Relaxed surfaces of S3Ca4Sb2Mg2 (P-3m1)

Miller indices refer to the conventional cell with roughly a = 4.3 Å, c = 17.0 Å. A slab's termination, or an adsorbate's site, needn't be the most stable one. Unless it was free, the lattice is the bulk crystal's, which may come from another functional.

A (01-13) slab (16 Ca, 8 Mg, 12 S and 8 Sb atoms), relaxed in r2SCAN+rVV10 with the first 20 atoms held:
44
Lattice="4.3305 0 0 -2.1652 20.4747 0 0 0 26.4976" pbc="T T F"
Sb 2.165 12.249 11.108
Ca 0 14.554 11.087
S 2.165 16.524 11.288
Ca 0 18.501 11.484
S 0 0 11.682
Ca 2.165 1.974 11.88
S 0 3.951 12.076
Ca 2.165 5.92 12.277
Sb 0 8.226 12.257
Mg 2.165 9.795 12.721
Mg 2.165 12.74 13.777
Sb 0 14.309 14.241
Ca 2.165 16.615 14.221
S 0 18.585 14.421
Ca 0 0.087 14.617
S 2.165 2.061 14.815
Ca 0 4.034 15.014
S 2.165 6.011 15.21
Ca 0 7.981 15.41
Sb 2.165 10.287 15.39
Mg 2.165 8.604 7.447
Sb 0 10.245 7.631
Ca 2.165 12.684 8.07
S 0 14.666 8.268
Ca 2.165 16.667 8.555
Sb 2.165 6.1 8.662
S 0 18.626 8.673
Ca 0 0.101 8.955
S 2.165 2.025 9.082
Ca 0 3.912 9.22
Mg 0 7.572 9.521
Mg 0 10.626 10.425
Mg 0 11.909 16.073
Mg 0 14.963 16.977
Ca 0 18.624 17.277
S 0 0.036 17.415
Ca 2.165 1.96 17.542
S 0 3.91 17.824
Sb 2.165 16.436 17.836
Ca 2.165 5.868 17.943
S 0 7.87 18.229
Ca 2.165 9.852 18.428
Sb 0 12.29 18.867
Mg 2.165 13.932 19.051

A (01-12) slab (24 Ca, 12 Mg, 18 S and 12 Sb atoms), relaxed in r2SCAN+rVV10 with the first 24 atoms held:
66
Lattice="8.6609 0 0 0 18.6786 0 0 0 25.3239" pbc="T T F"
S 2.165 1.506 10.945
S 6.496 1.506 10.945
Ca 0 3.418 11.471
Ca 4.33 3.418 11.471
Mg 2.165 12.208 11.712
Mg 6.496 12.208 11.712
S 2.165 5.334 11.996
S 6.496 5.334 11.996
Sb 0 13.677 12.433
Sb 4.33 13.677 12.433
Ca 0 7.243 12.524
Ca 4.33 7.243 12.524
Ca 2.165 15.954 12.8
Ca 6.496 15.954 12.8
Sb 2.165 9.519 12.891
Sb 6.496 9.519 12.891
S 0 17.862 13.328
S 4.33 17.862 13.328
Mg 0 10.988 13.612
Mg 4.33 10.988 13.612
Ca 2.165 1.1 13.853
Ca 6.496 1.1 13.853
S 0 3.012 14.379
S 4.33 3.012 14.379
S 0.003 0.529 7.787
Mg 4.331 10.714 8.207
Mg 8.658 10.693 8.183
Ca 1.897 2.272 8.338
Ca 6.764 2.265 8.337
S 4.335 3.837 8.662
S 8.656 4.172 8.796
Sb 2.156 12.221 8.811
Sb 6.503 12.227 8.809
Sb 4.33 8.073 9.046
Sb 8.658 8.052 9.011
Ca 2.203 5.875 9.232
Ca 6.453 5.878 9.195
Ca 0 14.535 9.473
Ca 4.329 14.504 9.489
Mg 2.144 9.425 10.083
Mg 6.514 9.428 10.085
S 2.224 16.376 10.052
S 6.437 16.375 10.05
Ca 0 18.266 10.335
Ca 4.331 18.226 10.639
Ca 6.495 4.97 14.684
Ca 2.165 4.931 14.989
Mg 0.021 13.772 15.241
Mg 4.313 13.768 15.238
S 4.389 6.821 15.273
S 8.603 6.821 15.272
Ca 6.497 8.692 15.835
Ca 2.166 8.661 15.85
Ca 4.373 17.319 16.128
Ca 8.623 17.322 16.092
Sb 2.168 15.144 16.313
Sb 6.496 15.124 16.278
S 2.17 0.346 16.528
Sb 0.01 10.975 16.513
Sb 4.323 10.97 16.514
S 6.491 0.681 16.662
Ca 0.268 2.246 16.986
Ca 4.063 2.253 16.987
Mg 2.168 12.503 17.141
Mg 6.495 12.482 17.117
S 2.162 3.988 17.537

A (01-14) slab (16 Ca, 8 Mg, 12 S and 8 Sb atoms), relaxed in r2SCAN+rVV10 with the first 12 atoms held:
44
Lattice="4.3305 0 0 0 22.7523 0 0 0 26.2048" pbc="T T F"
Sb 0 14.525 11.12
Sb 2.165 10.7 12.812
Ca 0 8.419 13.149
Mg 0 12.318 13.055
S 2.165 6.44 13.222
Ca 0 4.455 13.3
S 2.165 2.473 13.375
Ca 0 0.491 13.451
S 2.165 21.258 13.529
Ca 0 19.279 13.602
Mg 0 15.38 13.696
Sb 2.165 16.998 13.939
S 2.165 1.908 7.739
Ca 0 3.61 7.771
Mg 0 10.46 7.941
Sb 2.165 12.097 7.945
S 2.165 20.688 7.907
Ca 0 22.548 7.946
S 2.165 16.654 8.022
Ca 0 14.618 8.089
Ca 0 18.633 8.085
Sb 0 8.096 9.444
Mg 2.165 9.71 10.174
S 0 4.129 10.423
Ca 2.165 6.125 10.43
S 0 0.18 10.635
Ca 2.165 2.106 10.609
Mg 2.165 12.85 10.674
S 0 18.926 10.788
Ca 2.165 20.875 10.751
Ca 2.165 16.863 10.867
Sb 0 13.176 15.705
S 0 8.741 15.917
Ca 2.165 10.819 15.873
Ca 2.165 6.766 15.966
Ca 2.165 2.836 16.106
S 0 4.805 16.073
S 0 0.972 16.201
Mg 2.165 14.823 16.277
Ca 2.165 21.81 16.33
Mg 2.165 18.021 16.587
Sb 0 19.755 16.972
Sb 2.165 15.994 18.809
Mg 0 17.718 18.815
